Relaxed structures from a DFT study of HNMe2 adsorbed on bare Ru(0001)

They can include metastable forms and reference structures, such as a clean host or a free molecule. Learned potentials proposed many of the starting structures, and made any amorphous part.

A slab (C2H7NRu64), relaxed in r2SCAN+rVV10 with the first 32 atoms held:
74
Lattice="10.788 0 0 -5.394 9.3427 0 0 0 27" pbc="T T F"
Ru 0 1.557 5
Ru 2.697 1.557 5
Ru 5.394 1.557 5
Ru 8.091 1.557 5
Ru -1.349 3.893 5
Ru 1.349 3.893 5
Ru 4.045 3.893 5
Ru 6.743 3.893 5
Ru -2.697 6.229 5
Ru 0 6.229 5
Ru 2.697 6.229 5
Ru 5.394 6.229 5
Ru -4.045 8.564 5
Ru -1.349 8.564 5
Ru 1.349 8.564 5
Ru 4.045 8.564 5
Ru 1.349 0.779 7.126
Ru 4.045 0.779 7.126
Ru 6.743 0.779 7.126
Ru 9.44 0.779 7.126
Ru 0 3.114 7.126
Ru 2.697 3.114 7.126
Ru 5.394 3.114 7.126
Ru 8.091 3.114 7.126
Ru -1.349 5.45 7.126
Ru 1.349 5.45 7.126
Ru 4.045 5.45 7.126
Ru 6.743 5.45 7.126
Ru -2.697 7.786 7.126
Ru 0 7.786 7.126
Ru 2.697 7.786 7.126
Ru 5.394 7.786 7.126
Ru 0.011 1.552 9.249
Ru 2.707 1.551 9.241
Ru 8.099 1.553 9.242
Ru -1.339 3.889 9.248
Ru 1.359 3.887 9.247
Ru 4.053 3.889 9.244
Ru 6.752 3.887 9.25
Ru -2.687 6.226 9.247
Ru 0.007 6.225 9.243
Ru 2.707 6.223 9.247
Ru 5.405 6.224 9.24
Ru -4.034 8.558 9.25
Ru -1.341 8.557 9.247
Ru 1.357 8.558 9.248
Ru 4.055 8.557 9.248
Ru 5.404 1.552 9.25
Ru 1.335 0.798 11.288
Ru 4.062 0.798 11.29
Ru 6.748 0.777 11.294
Ru 9.449 0.773 11.295
Ru 0.007 3.113 11.299
Ru 2.701 3.106 11.299
Ru 5.396 3.115 11.298
Ru 8.095 3.11 11.294
Ru -1.326 5.432 11.289
Ru 1.35 5.449 11.298
Ru 6.733 5.427 11.289
Ru 4.056 5.451 11.299
Ru 0.028 7.777 11.289
Ru 2.702 7.781 11.299
Ru 5.372 7.786 11.288
Ru -2.686 7.78 11.372
N -2.761 7.825 13.598
H -3.661 8.29 13.712
H 3.636 0.324 13.833
H 7.097 5.949 13.857
H -1.927 5.951 14.064
H -0.751 8.222 14.073
C -2.845 6.511 14.26
C -1.736 8.657 14.254
H -2.972 6.631 15.343
H -1.917 8.713 15.334

A slab (C2H7NRu64), relaxed in r2SCAN+rVV10 with the first 32 atoms held:
74
Lattice="10.788 0 0 -5.394 9.3427 0 0 0 27" pbc="T T F"
Ru 0 1.557 5
Ru 2.697 1.557 5
Ru 5.394 1.557 5
Ru 8.091 1.557 5
Ru -1.349 3.893 5
Ru 1.349 3.893 5
Ru 4.045 3.893 5
Ru 6.743 3.893 5
Ru -2.697 6.229 5
Ru 0 6.229 5
Ru 2.697 6.229 5
Ru 5.394 6.229 5
Ru -4.045 8.564 5
Ru -1.349 8.564 5
Ru 1.349 8.564 5
Ru 4.045 8.564 5
Ru 1.349 0.779 7.126
Ru 4.045 0.779 7.126
Ru 6.743 0.779 7.126
Ru 9.44 0.779 7.126
Ru 0 3.114 7.126
Ru 2.697 3.114 7.126
Ru 5.394 3.114 7.126
Ru 8.091 3.114 7.126
Ru -1.349 5.45 7.126
Ru 1.349 5.45 7.126
Ru 4.045 5.45 7.126
Ru 6.743 5.45 7.126
Ru -2.697 7.786 7.126
Ru 0 7.786 7.126
Ru 2.697 7.786 7.126
Ru 5.394 7.786 7.126
Ru 0.008 1.552 9.242
Ru 2.705 1.551 9.247
Ru 5.405 1.552 9.243
Ru 8.098 1.554 9.248
Ru -1.342 3.887 9.249
Ru 1.356 3.886 9.248
Ru 4.055 3.886 9.248
Ru 6.753 3.885 9.247
Ru -2.687 6.222 9.241
Ru 0.007 6.223 9.248
Ru 2.708 6.224 9.242
Ru -4.035 8.559 9.246
Ru -1.342 8.559 9.245
Ru 1.358 8.56 9.248
Ru 4.055 8.559 9.249
Ru 5.403 6.224 9.25
Ru 1.348 0.779 11.299
Ru 4.054 0.778 11.298
Ru 6.729 0.756 11.29
Ru 9.459 0.758 11.288
Ru 0.032 3.117 11.288
Ru 2.7 3.109 11.299
Ru 5.375 3.104 11.288
Ru 1.349 5.445 11.296
Ru 4.05 5.448 11.294
Ru -1.323 5.47 11.289
Ru 6.739 5.468 11.288
Ru -2.692 7.777 11.299
Ru 0.002 7.784 11.298
Ru 2.703 7.781 11.294
Ru 5.401 7.786 11.299
Ru 8.09 3.109 11.371
N 8.162 3.15 13.597
H -1.729 3.622 13.713
H 7.146 4.985 13.835
H 9.105 1.28 13.852
H 7.341 1.271 14.062
H 6.149 3.533 14.071
C 8.255 1.837 14.258
C 7.131 3.974 14.254
H 8.384 1.956 15.34
H 7.31 4.029 15.334

A slab (C2H7NRu64), relaxed in rev-vdW-DF2 with the first 32 atoms held:
74
Lattice="10.8452 0 0 -5.4226 9.3922 0 0 0 27.1431" pbc="T T F"
Ru 0 1.565 5.026
Ru 2.711 1.565 5.026
Ru 5.423 1.565 5.026
Ru 8.134 1.565 5.026
Ru -1.356 3.914 5.026
Ru 1.356 3.914 5.026
Ru 4.066 3.914 5.026
Ru 6.779 3.914 5.026
Ru -2.711 6.262 5.026
Ru 0 6.262 5.026
Ru 2.711 6.262 5.026
Ru 5.423 6.262 5.026
Ru -4.066 8.609 5.026
Ru -1.356 8.609 5.026
Ru 1.356 8.609 5.026
Ru 4.066 8.609 5.026
Ru 1.356 0.783 7.164
Ru 4.066 0.783 7.164
Ru 6.779 0.783 7.164
Ru 9.49 0.783 7.164
Ru 0 3.131 7.164
Ru 2.711 3.131 7.164
Ru 5.423 3.131 7.164
Ru 8.134 3.131 7.164
Ru -1.356 5.479 7.164
Ru 1.356 5.479 7.164
Ru 4.066 5.479 7.164
Ru 6.779 5.479 7.164
Ru -2.711 7.827 7.164
Ru 0 7.827 7.164
Ru 2.711 7.827 7.164
Ru 5.423 7.827 7.164
Ru 0.008 1.561 9.296
Ru 2.716 1.559 9.298
Ru 5.428 1.56 9.294
Ru 8.142 1.56 9.298
Ru -1.347 3.909 9.298
Ru 1.362 3.909 9.287
Ru 4.074 3.909 9.299
Ru 6.785 3.909 9.289
Ru -2.704 6.26 9.294
Ru 0.008 6.257 9.294
Ru 2.717 6.258 9.292
Ru 5.43 6.258 9.298
Ru -4.059 8.609 9.297
Ru -1.351 8.607 9.288
Ru 1.363 8.605 9.295
Ru 4.074 8.606 9.287
Ru 4.096 0.777 11.35
Ru 9.467 0.787 11.349
Ru -0.014 3.148 11.349
Ru -2.692 7.805 11.35
Ru 1.352 0.785 11.434
Ru 6.779 0.777 11.359
Ru 2.732 3.149 11.35
Ru 5.425 3.127 11.357
Ru 8.139 3.128 11.357
Ru -1.35 5.481 11.359
Ru 1.36 5.474 11.357
Ru 4.066 5.479 11.359
Ru 6.783 5.479 11.357
Ru -0.003 7.829 11.36
Ru 2.717 7.826 11.358
Ru 5.418 7.8 11.35
N 1.425 0.742 13.671
H 2.312 0.229 13.769
H 2.447 2.584 13.915
H 5.761 8.329 13.913
H 10.237 0.435 14.161
H 0.677 2.657 14.163
C 1.579 2.053 14.338
C -5.057 9.346 14.336
H 1.727 1.92 15.425
H -4.87 9.284 15.423

A slab (C2H7NRu64), relaxed in vdW-DF2 with the first 32 atoms held:
74
Lattice="11.1785 0 0 -5.5893 9.6809 0 0 0 27.9774" pbc="T T F"
Ru 0 1.613 5.181
Ru 2.795 1.613 5.181
Ru 5.589 1.613 5.181
Ru 8.384 1.613 5.181
Ru -1.398 4.034 5.181
Ru 1.398 4.034 5.181
Ru 4.191 4.034 5.181
Ru 6.987 4.034 5.181
Ru -2.795 6.455 5.181
Ru 0 6.455 5.181
Ru 2.795 6.455 5.181
Ru 5.589 6.455 5.181
Ru -4.191 8.874 5.181
Ru -1.398 8.874 5.181
Ru 1.398 8.874 5.181
Ru 4.191 8.874 5.181
Ru 1.398 0.807 7.384
Ru 4.191 0.807 7.384
Ru 6.987 0.807 7.384
Ru 9.782 0.807 7.384
Ru 0 3.227 7.384
Ru 2.795 3.227 7.384
Ru 5.589 3.227 7.384
Ru 8.384 3.227 7.384
Ru -1.398 5.647 7.384
Ru 1.398 5.647 7.384
Ru 4.191 5.647 7.384
Ru 6.987 5.647 7.384
Ru -2.795 8.068 7.384
Ru 0 8.068 7.384
Ru 2.795 8.068 7.384
Ru 5.589 8.068 7.384
Ru 0.011 1.607 9.586
Ru 2.795 1.606 9.588
Ru 5.595 1.609 9.579
Ru 8.392 1.609 9.583
Ru -1.389 4.03 9.583
Ru 1.403 4.029 9.572
Ru 4.199 4.03 9.582
Ru 6.993 4.03 9.573
Ru -2.788 6.452 9.579
Ru 0.008 6.45 9.579
Ru 2.799 6.452 9.576
Ru 5.596 6.45 9.582
Ru -4.185 8.878 9.588
Ru -1.394 8.872 9.573
Ru 1.405 8.87 9.579
Ru 4.199 8.872 9.572
Ru 4.225 0.801 11.695
Ru 6.987 0.801 11.706
Ru 9.756 0.811 11.695
Ru -0.016 3.248 11.695
Ru 5.591 3.224 11.703
Ru 8.39 3.224 11.703
Ru 2.819 3.251 11.693
Ru -1.391 5.65 11.706
Ru 1.401 5.641 11.704
Ru 4.191 5.648 11.704
Ru 6.99 5.648 11.703
Ru -2.773 8.042 11.695
Ru 5.581 8.035 11.693
Ru -0.004 8.07 11.706
Ru 2.802 8.068 11.704
Ru 1.393 0.81 11.806
N 1.491 0.754 14.164
H 2.369 0.24 14.255
H 2.521 2.597 14.423
H 5.98 8.633 14.425
H 10.641 0.44 14.699
H 0.77 2.675 14.701
C 1.667 2.073 14.852
C -5.162 9.636 14.852
H 1.83 1.929 15.926
H -4.957 9.566 15.926
